Relaxed structures: Co4N

Hydrostatic pressure was applied to Co4N. The atoms and the lattice relaxed at each pressure.

Co4N (Pm-3m), spin-polarized, relaxed in r2SCAN (VASP):
{"group": "Pm-3m", "cell": {"a": 3.709}, "sites": [["Co", "1a", 0, 0, 0], ["Co", "3c", 0, 0.5, 0.5], ["N", "1b", 0.5, 0.5, 0.5]]}

Co4N (Pm-3m), spin-polarized, relaxed in WC (GPAW):
{"group": "Pm-3m", "cell": {"a": 3.688}, "sites": [["Co", "1a", 0, 0, 0], ["Co", "3c", 0, 0.5, 0.5], ["N", "1b", 0.5, 0.5, 0.5]]}

Co4N (Pm-3m), spin-polarized, relaxed in vdW-DF2 (VASP):
{"group": "Pm-3m", "cell": {"a": 3.816}, "sites": [["Co", "1a", 0, 0, 0], ["Co", "3c", 0, 0.5, 0.5], ["N", "1b", 0.5, 0.5, 0.5]]}

Co4N (Pm-3m), spin-polarized, relaxed in SCAN (VASP):
{"group": "Pm-3m", "cell": {"a": 3.695}, "sites": [["Co", "1a", 0, 0, 0], ["Co", "3c", 0, 0.5, 0.5], ["N", "1b", 0.5, 0.5, 0.5]]}

Co4N (Pm-3m), at 4 GPa, spin-polarized, relaxed in r2SCAN (VASP):
{"group": "Pm-3m", "cell": {"a": 3.688}, "sites": [["Co", "1a", 0, 0, 0], ["Co", "3c", 0, 0.5, 0.5], ["N", "1b", 0.5, 0.5, 0.5]]}

Co4N (Pm-3m), at 4 GPa, spin-polarized, relaxed in PBEsol (VASP):
{"group": "Pm-3m", "cell": {"a": 3.651}, "sites": [["Co", "1a", 0, 0, 0], ["Co", "3c", 0, 0.5, 0.5], ["N", "1b", 0.5, 0.5, 0.5]]}

Co4N (Pm-3m), at 4 GPa, spin-polarized, relaxed in WC (GPAW):
{"group": "Pm-3m", "cell": {"a": 3.669}, "sites": [["Co", "1a", 0, 0, 0], ["Co", "3c", 0, 0.5, 0.5], ["N", "1b", 0.5, 0.5, 0.5]]}

Co4N (Pm-3m), at 4 GPa, spin-polarized, relaxed in vdW-DF2 (VASP):
{"group": "Pm-3m", "cell": {"a": 3.789}, "sites": [["Co", "1a", 0, 0, 0], ["Co", "3c", 0, 0.5, 0.5], ["N", "1b", 0.5, 0.5, 0.5]]}

Co4N (Pm-3m), at 8 GPa, spin-polarized, relaxed in r2SCAN (VASP):
{"group": "Pm-3m", "cell": {"a": 3.669}, "sites": [["Co", "1a", 0, 0, 0], ["Co", "3c", 0, 0.5, 0.5], ["N", "1b", 0.5, 0.5, 0.5]]}

Co4N (Pm-3m), at 8 GPa, spin-polarized, relaxed in PBEsol (VASP):
{"group": "Pm-3m", "cell": {"a": 3.633}, "sites": [["Co", "1a", 0, 0, 0], ["Co", "3c", 0, 0.5, 0.5], ["N", "1b", 0.5, 0.5, 0.5]]}

Co4N (Pm-3m), at 8 GPa, spin-polarized, relaxed in WC (GPAW):
{"group": "Pm-3m", "cell": {"a": 3.651}, "sites": [["Co", "1a", 0, 0, 0], ["Co", "3c", 0, 0.5, 0.5], ["N", "1b", 0.5, 0.5, 0.5]]}

Co4N (Pm-3m), at 8 GPa, spin-polarized, relaxed in vdW-DF2 (VASP):
{"group": "Pm-3m", "cell": {"a": 3.764}, "sites": [["Co", "1a", 0, 0, 0], ["Co", "3c", 0, 0.5, 0.5], ["N", "1b", 0.5, 0.5, 0.5]]}

Co4N (Pm-3m), at 12 GPa, spin-polarized, relaxed in r2SCAN (VASP):
{"group": "Pm-3m", "cell": {"a": 3.651}, "sites": [["Co", "1a", 0, 0, 0], ["Co", "3c", 0, 0.5, 0.5], ["N", "1b", 0.5, 0.5, 0.5]]}

Co4N (Pm-3m), at 12 GPa, spin-polarized, relaxed in PBEsol (VASP):
{"group": "Pm-3m", "cell": {"a": 3.617}, "sites": [["Co", "1a", 0, 0, 0], ["Co", "3c", 0, 0.5, 0.5], ["N", "1b", 0.5, 0.5, 0.5]]}

Co4N (Pm-3m), at 12 GPa, spin-polarized, relaxed in WC (GPAW):
{"group": "Pm-3m", "cell": {"a": 3.635}, "sites": [["Co", "1a", 0, 0, 0], ["Co", "3c", 0, 0.5, 0.5], ["N", "1b", 0.5, 0.5, 0.5]]}

Co4N (Pm-3m), at 12 GPa, spin-polarized, relaxed in vdW-DF2 (VASP):
{"group": "Pm-3m", "cell": {"a": 3.742}, "sites": [["Co", "1a", 0, 0, 0], ["Co", "3c", 0, 0.5, 0.5], ["N", "1b", 0.5, 0.5, 0.5]]}

Co4N (Pm-3m), at 16 GPa, spin-polarized, relaxed in r2SCAN (VASP):
{"group": "Pm-3m", "cell": {"a": 3.635}, "sites": [["Co", "1a", 0, 0, 0], ["Co", "3c", 0, 0.5, 0.5], ["N", "1b", 0.5, 0.5, 0.5]]}

Co4N (Pm-3m), at 16 GPa, spin-polarized, relaxed in PBEsol (VASP):
{"group": "Pm-3m", "cell": {"a": 3.602}, "sites": [["Co", "1a", 0, 0, 0], ["Co", "3c", 0, 0.5, 0.5], ["N", "1b", 0.5, 0.5, 0.5]]}

Co4N (Pm-3m), at 16 GPa, spin-polarized, relaxed in WC (GPAW):
{"group": "Pm-3m", "cell": {"a": 3.62}, "sites": [["Co", "1a", 0, 0, 0], ["Co", "3c", 0, 0.5, 0.5], ["N", "1b", 0.5, 0.5, 0.5]]}

Co4N (Pm-3m), at 16 GPa, spin-polarized, relaxed in vdW-DF2 (VASP):
{"group": "Pm-3m", "cell": {"a": 3.721}, "sites": [["Co", "1a", 0, 0, 0], ["Co", "3c", 0, 0.5, 0.5], ["N", "1b", 0.5, 0.5, 0.5]]}

Co4N (Pm-3m), at 16 GPa, spin-polarized, relaxed in SCAN (VASP):
{"group": "Pm-3m", "cell": {"a": 3.625}, "sites": [["Co", "1a", 0, 0, 0], ["Co", "3c", 0, 0.5, 0.5], ["N", "1b", 0.5, 0.5, 0.5]]}
